Relaxed structures: Fm-3m Co2MnSi(110) on Pnma MoO3(100)

2 cells of Co2MnSi(110) on 3 of MoO3(100), with [1-10] along [001]; the film is strained by −0.8% and −1.0% in the plane and +1.0% along its normal. The learned potential PET-MAD placed the film on the substrate, for up to three pairs of terminations. DFT then relaxed up to 6 Å on each side of the interface, with the rest of the substrate held and the rest of the film rigid, and the same atoms of each slab alone.

The interface (24 Co, 12 Mn, 18 Mo, 54 O and 12 Si atoms), relaxed in r2SCAN+rVV10:
120
Lattice="0 3.9015 0 -11.0606 0 0 0 0 44.8" pbc="T T F"
O -10.141 0.112 6.617
O -6.455 0.112 6.617
O -2.768 0.112 6.617
Mo -10.141 0.282 8.273
Mo -6.454 0.282 8.273
Mo -2.768 0.282 8.273
O -10.143 2.015 8.489
O -6.456 2.015 8.489
O -2.769 2.015 8.489
O -8.299 3.886 8.814
O -4.612 3.886 8.814
O -0.925 3.886 8.814
O -10.143 0.001 10.651
O -6.456 0.001 10.651
O -2.77 0.001 10.651
O -8.3 1.88 10.951
O -4.614 1.88 10.951
O -0.927 1.88 10.951
Mo -8.297 3.609 11.178
Mo -4.61 3.609 11.178
Mo -0.923 3.609 11.178
O -8.296 3.767 12.843
O -4.609 3.767 12.843
O -0.922 3.767 12.843
O -10.139 1.817 13.438
O -6.452 1.817 13.438
O -2.765 1.817 13.438
Mo -10.139 1.651 15.104
Mo -6.452 1.651 15.104
Mo -2.765 1.651 15.104
O -10.139 3.819 15.326
O -6.452 3.819 15.326
O -2.765 3.819 15.326
O -8.296 1.95 15.635
O -4.609 1.95 15.635
O -0.922 1.95 15.635
O -10.139 1.951 17.455
O -6.452 1.951 17.455
O -2.765 1.951 17.455
O -8.296 0.082 17.763
O -4.609 0.082 17.763
O -0.922 0.082 17.763
Mo -8.296 2.25 17.985
Mo -4.609 2.25 17.985
Mo -0.922 2.25 17.985
O -8.296 2.085 19.651
O -4.609 2.085 19.651
O -0.922 2.085 19.651
O -10.139 0.134 20.246
O -6.452 0.134 20.246
O -2.765 0.134 20.246
Mo -6.437 0.223 21.909
Mo -10.139 0.284 21.911
Mo -2.756 0.31 21.902
O -10.201 2.048 22.112
O -6.401 2.03 22.125
O -2.741 2.06 22.142
O -8.309 0.071 22.444
O -0.975 0.046 22.597
O -4.524 0.075 22.597
O -10.068 0.034 24.178
O -6.523 0.052 24.197
O -0.894 1.936 24.636
O -4.623 2.03 24.641
O -8.299 1.942 24.686
Mo -8.295 3.689 24.738
O -2.757 0.044 24.777
Mo -4.631 0.274 24.766
Mo -0.894 3.687 24.759
O -5.028 0.082 26.505
O -8.297 3.894 26.525
O -0.495 3.877 26.495
Mn -5.54 3.85 28.279
Mn -11.052 3.856 28.278
Si -8.295 3.852 28.318
Co -9.616 1.904 28.51
Co -6.975 1.902 28.509
Co -4.088 1.899 28.452
Co -1.441 1.899 28.456
Si -2.763 3.847 28.59
Si -11.054 1.899 30.374
Mn -8.295 1.898 30.413
Si -5.536 1.898 30.373
Mn -2.765 1.898 30.415
Co -9.698 3.849 30.379
Co -6.892 3.848 30.379
Co -4.184 3.848 30.411
Co -1.345 3.849 30.413
Co -9.672 1.9 32.373
Co -6.919 1.9 32.373
Co -4.152 1.9 32.375
Co -1.378 1.899 32.375
Mn -11.049 3.85 32.38
Si -8.295 3.85 32.361
Mn -5.541 3.85 32.38
Si -2.765 3.85 32.377
Mn -8.295 1.9 34.354
Si -5.53 1.9 34.354
Mn -2.765 1.9 34.354
Si 0 1.9 34.354
Co -9.678 3.85 34.354
Co -6.913 3.85 34.354
Co -4.147 3.85 34.354
Co -1.382 3.85 34.354
Co -9.678 1.9 36.343
Co -6.913 1.9 36.343
Co -4.147 1.9 36.343
Co -1.382 1.9 36.343
Si -8.295 3.85 36.343
Mn -5.53 3.85 36.343
Si -2.765 3.85 36.343
Mn 0 3.85 36.343
Mn -8.295 1.9 38.333
Si -5.53 1.9 38.333
Mn -2.765 1.9 38.333
Si 0 1.9 38.333
Co -9.678 3.85 38.333
Co -6.913 3.85 38.333
Co -4.147 3.85 38.333
Co -1.382 3.85 38.333

The strained slab of Fm-3m Co2MnSi(110) alone (24 Co, 12 Mn and 12 Si atoms), relaxed in r2SCAN+rVV10:
48
Lattice="0 3.9015 0 -11.0606 0 0 0 0 23.04" pbc="T T F"
Mn -11.059 3.89 6.496
Mn -5.529 3.89 6.496
Co -9.601 1.939 6.595
Co -6.987 1.939 6.595
Co -4.071 1.939 6.595
Co -1.456 1.939 6.595
Si -8.294 3.89 6.664
Si -2.764 3.89 6.664
Si -11.059 1.939 8.516
Si -5.529 1.939 8.516
Mn -8.294 1.939 8.575
Mn -2.764 1.939 8.575
Co -9.697 3.89 8.567
Co -6.891 3.89 8.567
Co -4.167 3.89 8.567
Co -1.361 3.89 8.567
Co -9.676 1.939 10.538
Co -6.912 1.939 10.538
Co -4.146 1.939 10.538
Co -1.381 1.939 10.538
Mn -11.059 3.89 10.543
Si -8.294 3.89 10.531
Mn -5.529 3.89 10.543
Si -2.764 3.89 10.531
Si -11.059 1.939 12.515
Mn -8.294 1.939 12.515
Si -5.529 1.939 12.515
Mn -2.764 1.939 12.515
Co -9.676 3.89 12.515
Co -6.911 3.89 12.515
Co -4.146 3.89 12.515
Co -1.381 3.89 12.515
Co -9.676 1.939 14.504
Co -6.911 1.939 14.504
Co -4.146 1.939 14.504
Co -1.381 1.939 14.504
Mn -11.059 3.89 14.504
Si -8.294 3.89 14.504
Mn -5.529 3.89 14.504
Si -2.764 3.89 14.504
Si -11.059 1.939 16.494
Mn -8.294 1.939 16.494
Si -5.529 1.939 16.494
Mn -2.764 1.939 16.494
Co -9.676 3.89 16.494
Co -6.911 3.89 16.494
Co -4.146 3.89 16.494
Co -1.381 3.89 16.494
